Relaxed structures from a DFT study of a Ga dangling bond (backed by three N) near the interface of SiO2 on the polar faces of GaN

They can include metastable forms and reference structures, such as a clean host or a free molecule. Learned potentials proposed many of the starting structures, and made any amorphous part.

A reaction's end (ClGa79H6N75O73Si33, net moment 1 μB), relaxed in r2SCAN:
267
Lattice="11.4786 0 0 -0.4415 11.4701 0 0.483 -0.349 25.1699" pbc="T T T"
N 2.296 8.859 0.42
N 8.451 7.212 0.499
N 4.588 11.122 0.586
N 9.375 4.191 0.684
N 6.245 4.889 0.732
N 3.22 5.743 0.698
N 0.112 6.488 0.698
N 5.406 8.02 0.668
N 1.879 0.469 0.837
N 1.005 3.477 0.833
N 10.701 9.569 0.809
N 7.712 10.363 0.828
N 10.307 1.197 0.891
N 7.19 1.933 0.882
N 4.106 2.731 0.953
Ga 1.875 7.069 1.245
Ga 10.246 7.741 1.238
Ga 4.068 9.356 1.199
Ga 3.712 0.89 1.33
Ga 11.116 4.746 1.346
Ga 8.009 5.441 1.256
Ga 7.191 8.558 1.313
Ga 1.019 10.095 1.303
Ga 6.752 0.121 1.372
Ga 8.969 2.439 1.421
Ga 2.759 4.005 1.418
Ga 4.994 6.212 1.356
Ga 0.556 1.713 1.486
Ga 5.877 3.194 1.513
Ga 9.446 10.896 1.475
N 8.054 5.495 3.245
N 1.894 7.044 3.228
N 10.242 7.775 3.225
N 4.089 9.317 3.199
N 6.75 0.122 3.332
N 3.676 0.89 3.312
N 11.14 4.723 3.305
N 4.984 6.257 3.299
N 7.185 8.538 3.267
N 1.014 10.066 3.263
N 0.577 1.68 3.405
N 8.944 2.438 3.372
N 5.868 3.191 3.427
N 2.764 3.979 3.353
N 9.41 10.845 3.397
Ga 1.908 0.375 3.94
Ga 3.214 5.771 3.931
Ga 0.114 6.525 3.882
Ga 8.501 7.26 3.924
Ga 5.411 8.051 3.91
Ga 2.347 8.812 3.906
Ga 10.73 9.539 3.927
Ga 4.542 11.077 3.939
Ga 10.279 1.168 4.004
Ga 7.189 1.898 4.004
Ga 4.083 2.678 3.982
Ga 0.997 3.476 3.979
Ga 9.367 4.236 3.95
Ga 6.312 4.997 3.971
Ga 7.631 10.316 3.964
N 1.893 0.366 5.891
N 10.279 1.151 5.945
N 7.179 1.903 5.943
N 4.085 2.683 5.934
N 1.002 3.459 5.914
N 9.363 4.229 5.903
N 6.304 4.993 5.921
N 3.234 5.755 5.882
N 0.124 6.519 5.853
N 8.5 7.265 5.889
N 5.428 8.042 5.885
N 2.356 8.811 5.866
N 10.731 9.546 5.878
N 7.634 10.316 5.922
N 4.55 11.075 5.901
Ga 3.655 0.876 6.519
Ga 0.585 1.657 6.526
Ga 8.947 2.433 6.545
Ga 5.866 3.204 6.548
Ga 2.764 3.983 6.531
Ga 11.139 4.73 6.497
Ga 1.903 7.026 6.481
Ga 10.264 7.78 6.524
Ga 1.008 10.055 6.529
Ga 9.413 10.816 6.547
Ga 6.751 0.116 6.569
Ga 8.054 5.499 6.586
Ga 4.99 6.267 6.56
Ga 7.189 8.539 6.566
Ga 4.113 9.303 6.56
N 11.13 4.71 8.435
N 1.928 7.018 8.415
N 6.756 0.12 8.529
N 3.65 0.874 8.46
N 0.603 1.651 8.471
N 8.944 2.421 8.479
N 5.862 3.207 8.503
N 2.752 3.991 8.489
N 5.003 6.264 8.535
N 10.256 7.772 8.478
N 7.202 8.542 8.534
N 4.131 9.301 8.538
N 1.005 10.037 8.482
N 9.436 10.805 8.501
N 8.034 5.49 8.553
Ga 4.079 2.671 9.029
Ga 0.154 6.502 8.995
Ga 1.897 0.343 9.133
Ga 10.299 1.151 9.071
Ga 7.184 1.922 9.142
Ga 0.965 3.45 9.074
Ga 9.375 4.199 9.124
Ga 3.231 5.779 9.133
Ga 2.333 8.777 9.112
Ga 4.534 11.119 9.14
Ga 6.274 4.965 9.246
Ga 8.51 7.266 9.205
Ga 5.468 8.024 9.213
Ga 10.743 9.52 9.191
Ga 7.674 10.328 9.176
N 4.024 2.688 10.946
N 0.225 6.485 10.863
N 10.322 1.164 10.971
N 1.898 0.299 11.066
N 7.162 1.931 11.086
N 0.946 3.463 11.077
N 9.361 4.18 11.06
N 3.253 5.751 11.115
N 2.375 8.748 11.054
N 7.728 10.36 11.115
N 4.495 11.154 11.136
N 8.503 7.252 11.192
N 5.485 8.046 11.242
N 10.777 9.443 11.208
N 6.227 4.936 11.261
Ga 2.733 3.966 11.394
Ga 4.11 9.332 11.487
Ga 11.105 4.803 11.618
Ga 6.776 0.145 11.712
Ga 0.574 1.598 11.7
Ga 8.968 2.376 11.691
Ga 10.352 7.572 11.661
Ga 9.53 10.861 11.732
Ga 3.608 1.003 11.787
Ga 5.767 3.092 11.758
Ga 8.035 5.426 11.787
Ga 1.88 6.989 11.783
Ga 1.078 10.003 11.837
Ga 7.277 8.625 11.915
Ga 4.955 6.264 11.978
H 10.739 3.056 13.106
O 10.667 6.012 13.074
O 5 2.181 13.239
O 10.71 -0.016 13.335
H 1.713 6.904 13.294
O 6.603 -0.165 13.453
Cl 1.952 1.771 13.529
O 8.959 1.979 13.475
O 8.226 5.284 13.577
O 1.514 9.751 13.579
O 7.426 8.99 13.707
O 4.789 6.359 13.797
Si 9.757 0.848 14.344
Si 9.639 5.578 14.275
Si 7 10.374 14.461
Si 5.045 2.518 14.838
O 6.166 3.695 14.933
O 3.215 8.143 14.902
Si 2.368 9.531 14.912
O 3.462 10.736 14.983
O 8.299 11.226 14.992
O 10.165 4.278 15.064
Si 3.92 6.703 15.122
O 3.617 3.089 15.343
O 2.747 5.556 15.276
O 9.647 6.862 15.268
O 10.612 1.671 15.464
O 5.428 1.243 15.75
O 5.972 10.199 15.716
O 1.016 3.517 15.786
Si 10.923 3.182 15.985
Si 2.517 4.1 15.958
Si 4.673 11.133 15.99
O 7.412 5.884 16.064
Si 6.844 4.355 16.235
O 1.471 9.56 16.247
Si 8.561 6.992 16.449
O 4.764 6.761 16.547
O 8.197 8.563 16.658
O 7.961 3.324 16.767
O 10.476 9.954 16.889
O 5.687 4.471 17.371
O 10.396 3.301 17.533
O 2.723 4.218 17.529
Si 0.481 9.637 17.497
Si 8.997 9.702 17.509
O 4.19 10.877 17.51
O 8.067 11.007 17.735
Si 5.3 5.966 17.886
O 9.165 6.522 17.877
Si 8.864 3.219 18.114
O 0.506 8.217 18.302
O 0.946 10.831 18.515
O 6.643 6.488 18.687
O 8.575 1.852 18.911
Si 4.86 -0.116 19.038
Si 2.787 4.936 18.952
O 4.116 5.874 18.983
O 9.345 9.218 19.026
Si 7.993 0.352 19.051
O 8.417 4.416 19.125
Si 8.176 6.023 19.069
O 6.402 0.329 19.185
O 1.485 5.862 19.192
O 3.981 1.225 19.29
Si 0.994 7.352 19.586
Si 1.195 -0.096 20.042
O 2.893 3.713 19.983
O 4.017 10.104 20.015
O 2.268 8.104 20.232
O 1.628 1.449 20.271
Si 3.107 2.15 20.3
Si 9.429 10.132 20.369
O 8.134 11.094 20.388
O 10.688 11.141 20.438
O 8.615 6.68 20.469
O 11.25 7.16 20.652
Si 2.863 9.429 20.942
O 1.67 10.517 21.06
Si 9.796 7.401 21.308
O 9.527 8.99 21.495
O 3.931 2.217 21.688
O 5.349 0.055 22.312
O 3.243 8.969 22.463
Si 4.822 1.484 22.799
O 9.683 6.771 22.826
O 5.731 8.963 23.386
O 4.926 4.484 23.482
O 11.064 4.585 23.522
O 2.328 5.041 23.543
O 1.13 7.643 23.483
O 6.037 2.243 23.572
O 9.771 2.228 23.601
O 8.365 4.422 23.614
O 6.975 6.565 23.635
O 1.117 1.195 23.716
O 7.784 -0.242 23.786
O 4.272 6.918 23.78
O 8.313 8.639 23.815
Si 2.285 8.708 23.766
Ga 5.596 10.704 23.756
O 9.908 10.656 23.813
O 3.697 1.018 23.944
Ga 0.761 5.897 23.905
Si 8.53 7.053 23.928
O 1.613 10.197 23.869
Si 9.79 3.769 24.028
Ga 6.605 4.011 23.951
Ga 10.852 0.897 24.087
Si 3.777 5.388 24.069
Si 5.735 7.562 24.065
Si 2.301 0.276 24.246
Si 8.44 10.173 24.227
H 7.642 1.551 25.025
H 1.497 3.073 24.979
H 11.131 9.342 24.962
H 4.679 2.409 25.108

A reaction's end (ClGa79H6N75O73Si33, net moment 1 μB), relaxed in r2SCAN:
267
Lattice="11.4786 0 0 -0.4415 11.4701 0 0.483 -0.349 25.1699" pbc="T T T"
N 2.315 8.864 0.42
N 8.471 7.216 0.505
N 4.611 11.132 0.587
N 9.399 4.197 0.683
N 6.267 4.896 0.729
N 3.241 5.748 0.698
N 0.133 6.492 0.705
N 5.426 8.031 0.67
N 1.903 0.477 0.836
N 1.028 3.484 0.834
N 10.723 9.577 0.812
N 7.737 10.375 0.832
N 10.331 1.203 0.891
N 7.217 1.941 0.88
N 4.133 2.738 0.95
Ga 10.27 7.749 1.246
Ga 4.089 9.366 1.203
Ga 3.736 0.899 1.337
Ga 8.033 5.444 1.263
Ga 1.897 7.075 1.251
Ga 7.214 8.568 1.319
Ga 1.043 10.104 1.309
Ga 6.775 0.132 1.377
Ga 8.996 2.447 1.428
Ga 2.783 4.01 1.421
Ga 11.139 4.751 1.355
Ga 5.018 6.219 1.357
Ga 0.58 1.72 1.49
Ga 5.903 3.201 1.513
Ga 9.471 10.904 1.484
N 8.087 5.502 3.248
N 1.923 7.055 3.229
N 10.274 7.785 3.231
N 4.119 9.328 3.199
N 6.782 0.134 3.334
N 3.705 0.9 3.313
N 11.169 4.732 3.309
N 5.017 6.266 3.296
N 7.217 8.548 3.268
N 1.044 10.079 3.266
N 0.607 1.69 3.406
N 8.979 2.448 3.376
N 5.901 3.201 3.424
N 2.793 3.988 3.351
N 9.442 10.858 3.403
Ga 1.937 0.388 3.949
Ga 3.245 5.782 3.93
Ga 0.145 6.533 3.89
Ga 8.532 7.268 3.929
Ga 5.442 8.059 3.909
Ga 2.377 8.823 3.908
Ga 10.762 9.55 3.936
Ga 4.574 11.088 3.942
Ga 10.313 1.18 4.018
Ga 7.223 1.911 4.009
Ga 4.116 2.691 3.982
Ga 1.027 3.485 3.986
Ga 9.401 4.245 3.964
Ga 6.345 5.006 3.974
Ga 7.665 10.326 3.967
N 1.928 0.386 5.898
N 7.222 1.919 5.946
N 4.125 2.7 5.926
N 1.036 3.469 5.915
N 9.405 4.239 5.917
N 6.346 5.004 5.921
N 3.271 5.77 5.873
N 0.16 6.527 5.859
N 8.539 7.273 5.891
N 5.467 8.053 5.879
N 2.391 8.826 5.864
N 10.771 9.561 5.886
N 7.676 10.325 5.922
N 4.588 11.089 5.9
N 10.321 1.167 5.958
Ga 3.695 0.898 6.517
Ga 2.799 3.999 6.528
Ga 11.183 4.738 6.52
Ga 1.942 7.039 6.484
Ga 10.303 7.792 6.527
Ga 1.05 10.073 6.535
Ga 6.795 0.13 6.561
Ga 0.625 1.677 6.555
Ga 8.988 2.444 6.564
Ga 5.903 3.217 6.553
Ga 8.094 5.507 6.597
Ga 5.027 6.276 6.559
Ga 7.228 8.548 6.564
Ga 4.152 9.312 6.551
Ga 9.453 10.832 6.556
N 1.971 7.035 8.411
N 6.812 0.134 8.514
N 3.7 0.902 8.453
N 0.652 1.675 8.507
N 8.991 2.429 8.502
N 5.904 3.221 8.503
N 2.789 4.014 8.462
N 11.183 4.721 8.46
N 5.047 6.271 8.523
N 10.298 7.791 8.479
N 7.246 8.55 8.53
N 4.176 9.308 8.522
N 1.055 10.062 8.491
N 9.479 10.827 8.51
N 8.085 5.497 8.567
Ga 4.101 2.718 9.043
Ga 0.201 6.524 8.991
Ga 1.962 0.367 9.135
Ga 10.347 1.165 9.105
Ga 7.22 1.935 9.146
Ga 1.047 3.482 9.138
Ga 9.429 4.206 9.147
Ga 2.382 8.788 9.108
Ga 4.588 11.131 9.095
Ga 6.313 4.979 9.243
Ga 3.27 5.774 9.152
Ga 8.554 7.278 9.205
Ga 5.509 8.025 9.201
Ga 10.788 9.542 9.184
Ga 7.715 10.337 9.172
N 4.046 2.743 10.933
N 0.267 6.53 10.862
N 10.382 1.169 11.025
N 1.995 0.342 11.096
N 7.197 1.938 11.097
N 1.008 3.498 11.129
N 9.422 4.181 11.094
N 3.297 5.794 11.076
N 2.427 8.788 11.055
N 7.766 10.359 11.11
N 4.572 11.154 11.065
N 8.553 7.261 11.2
N 5.535 8.052 11.231
N 10.827 9.477 11.19
N 6.269 4.95 11.266
Ga 4.175 9.348 11.456
Ga 0.657 1.658 11.631
Ga 11.174 4.847 11.592
Ga 10.399 7.615 11.643
Ga 6.824 0.142 11.703
Ga 3.75 1.023 11.683
Ga 9.003 2.381 11.721
Ga 5.775 3.102 11.722
Ga 9.555 10.855 11.741
Ga 2.809 4.029 11.806
Ga 8.076 5.429 11.78
Ga 1.949 7.006 11.764
Ga 1.126 10.025 11.828
Ga 7.311 8.626 11.911
Ga 4.964 6.275 11.956
O 10.71 6.006 13.087
O 4.942 2.063 13.2
H 1.755 6.917 13.273
O 6.059 11.173 13.406
O 10.069 11.269 13.444
O 8.892 1.931 13.48
O 8.25 5.249 13.578
O 1.417 9.669 13.583
Cl 1.592 1.419 13.712
O 7.428 8.943 13.721
O 4.771 6.398 13.795
Si 9.662 5.572 14.252
Si 9.601 0.772 14.356
Si 6.908 10.299 14.459
Si 5.004 2.411 14.791
H 1.195 2.586 14.938
O 6.108 3.611 14.892
Si 2.274 9.493 14.914
O 10.224 4.262 15.034
O 3.13 8.112 14.963
O 3.358 10.71 14.982
Si 3.899 6.705 15.114
O 8.1 11.241 15.073
O 3.565 2.98 15.335
O 2.751 5.507 15.299
O 9.626 6.813 15.294
O 10.482 1.607 15.494
O 5.393 1.161 15.729
O 1.011 3.291 15.683
O 5.848 10.076 15.683
Si 2.561 4.059 15.95
Si 10.761 3.107 15.986
O 7.341 5.847 16.028
Si 4.592 11.056 15.975
Si 6.782 4.316 16.179
O 1.376 9.551 16.248
Si 8.499 6.94 16.435
O 4.734 6.75 16.545
O 7.928 3.322 16.74
O 8.129 8.507 16.659
O 10.387 9.935 16.9
O 5.606 4.423 17.302
O 10.344 3.291 17.54
O 2.51 4.132 17.523
Si 0.397 9.623 17.5
Si 8.91 9.657 17.512
O 4.124 10.833 17.504
O 7.956 10.941 17.741
Si 5.241 5.913 17.86
O 9.083 6.453 17.867
Si 8.788 3.19 18.116
O 0.439 8.203 18.306
O 0.865 10.821 18.512
O 6.568 6.409 18.696
O 8.515 1.804 18.871
Si 2.682 4.881 18.943
O 4.027 5.783 18.917
Si 4.784 -0.141 19.026
Si 7.909 0.311 19.046
O 9.263 9.179 19.029
O 8.347 4.365 19.142
Si 8.11 5.977 19.077
O 6.32 0.325 19.184
O 1.401 5.83 19.175
O 3.895 1.198 19.257
Si 0.938 7.33 19.581
O 2.802 3.663 19.971
O 3.946 10.089 20.011
Si 1.123 -0.142 20.054
O 2.239 8.048 20.209
O 1.58 1.392 20.32
Si 3.052 2.106 20.309
Si 9.352 10.104 20.367
O 8.056 11.067 20.384
O 10.609 11.117 20.431
O 8.566 6.643 20.464
O 11.199 7.148 20.648
Si 2.808 9.381 20.934
O 1.578 10.428 21.048
Si 9.744 7.378 21.306
O 9.456 8.963 21.49
O 3.932 2.197 21.657
O 5.351 0.05 22.313
O 3.227 8.933 22.441
Si 4.832 1.487 22.787
O 9.66 6.757 22.82
O 5.731 8.97 23.382
O 6.052 2.252 23.539
O 4.939 4.489 23.478
O 11.076 4.598 23.516
O 2.344 5.052 23.54
O 1.124 7.654 23.498
O 9.797 2.234 23.596
O 8.379 4.417 23.613
O 6.981 6.569 23.641
O 1.134 1.194 23.711
O 7.802 -0.241 23.78
O 4.285 6.925 23.784
O 8.321 8.641 23.83
Si 2.294 8.705 23.772
Ga 5.613 10.713 23.76
O 9.925 10.657 23.806
O 3.709 1.044 23.938
Ga 0.776 5.901 23.918
Si 8.533 7.055 23.943
O 1.654 10.208 23.862
Si 9.808 3.773 24.029
Ga 6.619 4.015 23.951
Ga 10.87 0.899 24.092
Si 3.793 5.393 24.073
Si 5.746 7.573 24.07
Si 2.323 0.286 24.249
Si 8.459 10.178 24.233
H 7.676 1.558 25.024
H 1.518 3.081 24.98
H 11.152 9.348 24.965
H 4.698 2.411 25.105

A reaction's end (ClGa79H6N75O73Si33, net moment 1 μB), relaxed in r2SCAN:
267
Lattice="11.4786 0 0 -0.4415 11.4701 0 0.483 -0.349 25.1699" pbc="T T T"
N 2.317 8.861 0.419
N 8.473 7.216 0.497
N 4.616 11.122 0.588
N 9.396 4.194 0.68
N 6.266 4.894 0.727
N 3.241 5.746 0.697
N 0.132 6.492 0.699
N 5.428 8.025 0.667
N 1.903 0.471 0.842
N 1.027 3.481 0.832
N 10.724 9.574 0.809
N 7.739 10.367 0.828
N 10.332 1.199 0.888
N 7.212 1.935 0.879
N 4.129 2.737 0.95
Ga 1.896 7.074 1.242
Ga 10.267 7.748 1.236
Ga 4.089 9.359 1.201
Ga 3.738 0.894 1.325
Ga 11.137 4.75 1.343
Ga 8.031 5.445 1.251
Ga 7.214 8.562 1.312
Ga 1.042 10.098 1.304
Ga 6.777 0.124 1.373
Ga 8.992 2.442 1.414
Ga 2.781 4.01 1.417
Ga 5.017 6.216 1.352
Ga 0.579 1.717 1.485
Ga 5.9 3.199 1.508
Ga 9.471 10.9 1.478
N 8.075 5.509 3.239
N 1.917 7.06 3.224
N 10.264 7.79 3.225
N 4.111 9.329 3.202
N 6.774 0.132 3.333
N 3.701 0.9 3.308
N 11.161 4.736 3.302
N 5.009 6.269 3.294
N 7.208 8.549 3.265
N 1.037 10.078 3.263
N 0.6 1.689 3.404
N 8.967 2.448 3.364
N 5.892 3.203 3.422
N 2.787 3.99 3.351
N 9.434 10.855 3.399
Ga 1.934 0.386 3.935
Ga 9.386 4.248 3.941
Ga 3.237 5.788 3.92
Ga 0.137 6.541 3.873
Ga 8.523 7.272 3.923
Ga 5.434 8.063 3.907
Ga 2.368 8.828 3.909
Ga 10.757 9.553 3.933
Ga 4.565 11.09 3.942
Ga 10.3 1.18 4.001
Ga 7.213 1.911 3.999
Ga 4.108 2.688 3.976
Ga 1.018 3.487 3.973
Ga 6.335 5.009 3.966
Ga 7.655 10.326 3.963
N 0.147 6.547 5.841
N 1.923 0.384 5.886
N 10.297 1.168 5.942
N 7.202 1.924 5.938
N 4.112 2.699 5.926
N 1.019 3.474 5.907
N 9.377 4.247 5.89
N 6.327 5.011 5.916
N 3.256 5.784 5.867
N 8.524 7.283 5.889
N 5.452 8.062 5.881
N 2.376 8.841 5.871
N 10.764 9.57 5.887
N 7.659 10.33 5.92
N 4.573 11.097 5.908
Ga 3.675 0.899 6.526
Ga 0.608 1.663 6.513
Ga 8.968 2.455 6.54
Ga 5.89 3.225 6.545
Ga 2.79 4.009 6.501
Ga 11.152 4.759 6.469
Ga 1.925 7.053 6.473
Ga 10.287 7.804 6.523
Ga 9.435 10.833 6.547
Ga 6.781 0.137 6.562
Ga 8.075 5.516 6.587
Ga 5.014 6.286 6.553
Ga 7.211 8.555 6.567
Ga 4.137 9.319 6.557
Ga 1.036 10.088 6.552
N 2.775 4.029 8.44
N 11.134 4.756 8.396
N 1.95 7.062 8.404
N 6.793 0.147 8.52
N 3.672 0.909 8.48
N 0.622 1.649 8.455
N 8.961 2.446 8.476
N 5.885 3.235 8.501
N 5.029 6.287 8.523
N 10.278 7.808 8.476
N 7.223 8.561 8.537
N 4.157 9.321 8.534
N 1.038 10.097 8.526
N 9.457 10.824 8.499
N 8.057 5.51 8.559
Ga 4.09 2.727 9.018
Ga 0.979 3.477 8.979
Ga 0.178 6.535 8.976
Ga 10.31 1.172 9.059
Ga 7.2 1.949 9.145
Ga 9.402 4.22 9.125
Ga 3.249 5.808 9.116
Ga 2.36 8.813 9.123
Ga 4.574 11.14 9.111
Ga 1.931 0.403 9.19
Ga 6.293 4.993 9.249
Ga 8.536 7.286 9.206
Ga 5.488 8.038 9.214
Ga 10.768 9.55 9.202
Ga 7.7 10.346 9.174
N 0.255 6.541 10.845
N 4.023 2.766 10.928
N 0.922 3.486 10.887
N 10.319 1.176 10.96
N 7.159 1.959 11.101
N 9.397 4.193 11.069
N 3.266 5.802 11.066
N 2.4 8.822 11.069
N 7.758 10.37 11.115
N 4.561 11.171 11.087
N 1.964 0.413 11.243
N 8.529 7.265 11.194
N 10.813 9.479 11.214
N 6.242 4.967 11.281
N 5.502 8.056 11.254
Ga 2.687 4.026 11.43
Ga 4.152 9.365 11.482
Ga 0.545 1.695 11.637
Ga 11.158 4.848 11.552
Ga 6.827 0.156 11.716
Ga 3.767 1.046 11.729
Ga 8.976 2.399 11.711
Ga 5.756 3.128 11.746
Ga 10.376 7.599 11.673
Ga 9.554 10.881 11.738
Ga 8.064 5.436 11.796
Ga 1.914 7.036 11.762
Ga 7.298 8.631 11.91
Ga 1.095 10.047 11.893
Ga 4.936 6.279 11.999
O 10.659 6.033 13.04
O 4.841 2.09 13.212
H 0.91 2.386 13.191
H 1.744 6.963 13.274
O 10.705 -0.034 13.359
O 6.115 11.226 13.431
O 8.916 1.928 13.458
Cl 1.739 4.029 13.486
O 8.259 5.203 13.579
O 1.452 9.712 13.63
O 7.436 8.954 13.707
O 4.691 6.31 13.829
Si 9.723 0.833 14.339
Si 9.679 5.531 14.256
Si 6.983 10.331 14.457
Si 4.961 2.419 14.832
O 6.056 3.633 14.885
Si 2.329 9.484 14.947
O 10.28 4.236 15.002
O 3.127 8.071 14.975
O 3.451 10.669 14.967
O 8.265 11.203 14.985
Si 3.9 6.667 15.208
O 9.647 6.793 15.276
O 3.534 2.904 15.409
O 10.581 1.64 15.47
O 2.816 5.481 15.563
O 5.447 1.163 15.711
O 5.953 10.13 15.709
Si 10.9 3.136 16.023
O 1.01 3.404 16.037
O 7.375 5.835 16.017
Si 4.658 11.065 15.982
Si 2.53 3.968 16.113
Si 6.77 4.319 16.175
O 1.45 9.578 16.285
Si 8.535 6.922 16.432
O 4.807 6.827 16.586
O 8.183 8.495 16.649
O 7.873 3.28 16.724
O 10.441 9.922 16.893
O 5.623 4.47 17.314
O 10.289 3.282 17.53
Si 0.443 9.624 17.518
Si 8.961 9.646 17.503
O 4.146 10.859 17.499
O 2.804 3.996 17.679
O 8.006 10.933 17.726
Si 5.282 5.955 17.894
O 9.128 6.438 17.861
Si 8.76 3.17 18.087
O 0.486 8.198 18.312
O 0.894 10.822 18.535
O 6.623 6.453 18.7
O 8.498 1.794 18.872
Si 4.799 -0.123 19.029
Si 7.935 0.291 19.036
Si 2.787 4.873 19.014
O 4.103 5.832 18.993
O 9.32 9.174 19.02
O 8.318 4.351 19.116
O 1.481 5.823 19.142
Si 8.147 5.966 19.068
O 6.347 0.286 19.183
O 3.937 1.233 19.284
Si 0.989 7.307 19.572
O 3.944 10.106 20.008
Si 1.147 -0.125 20.068
O 2.844 3.718 20.128
O 2.264 8.047 20.231
O 1.612 1.407 20.328
Si 3.081 2.133 20.34
Si 9.393 10.095 20.361
O 8.084 11.04 20.373
O 10.632 11.131 20.444
O 8.621 6.616 20.46
O 11.25 7.108 20.644
Si 2.82 9.392 20.939
O 1.592 10.439 21.07
Si 9.794 7.359 21.294
O 9.515 8.947 21.478
O 3.948 2.173 21.7
O 5.384 0.037 22.315
O 3.24 8.952 22.454
Si 4.854 1.462 22.806
O 9.689 6.752 22.821
O 5.749 8.958 23.377
O 4.943 4.475 23.483
O 11.085 4.583 23.519
O 2.346 5.043 23.544
O 1.135 7.646 23.492
O 6.063 2.236 23.572
O 9.799 2.225 23.6
O 8.383 4.41 23.609
O 6.995 6.563 23.638
O 1.149 1.197 23.718
O 7.813 -0.244 23.787
O 4.294 6.914 23.778
O 8.337 8.64 23.815
Si 2.296 8.705 23.768
Ga 5.628 10.695 23.762
O 9.937 10.653 23.808
Ga 6.624 4.006 23.948
Ga 0.777 5.896 23.906
Si 8.548 7.055 23.928
O 1.633 10.197 23.875
O 3.734 0.997 23.957
Si 9.811 3.766 24.024
Ga 10.882 0.895 24.084
Si 3.797 5.385 24.068
Si 5.755 7.56 24.064
Si 8.47 10.174 24.227
Si 2.328 0.274 24.252
H 7.662 1.552 25.022
H 1.519 3.078 24.978
H 11.154 9.348 24.962
H 4.699 2.416 25.106
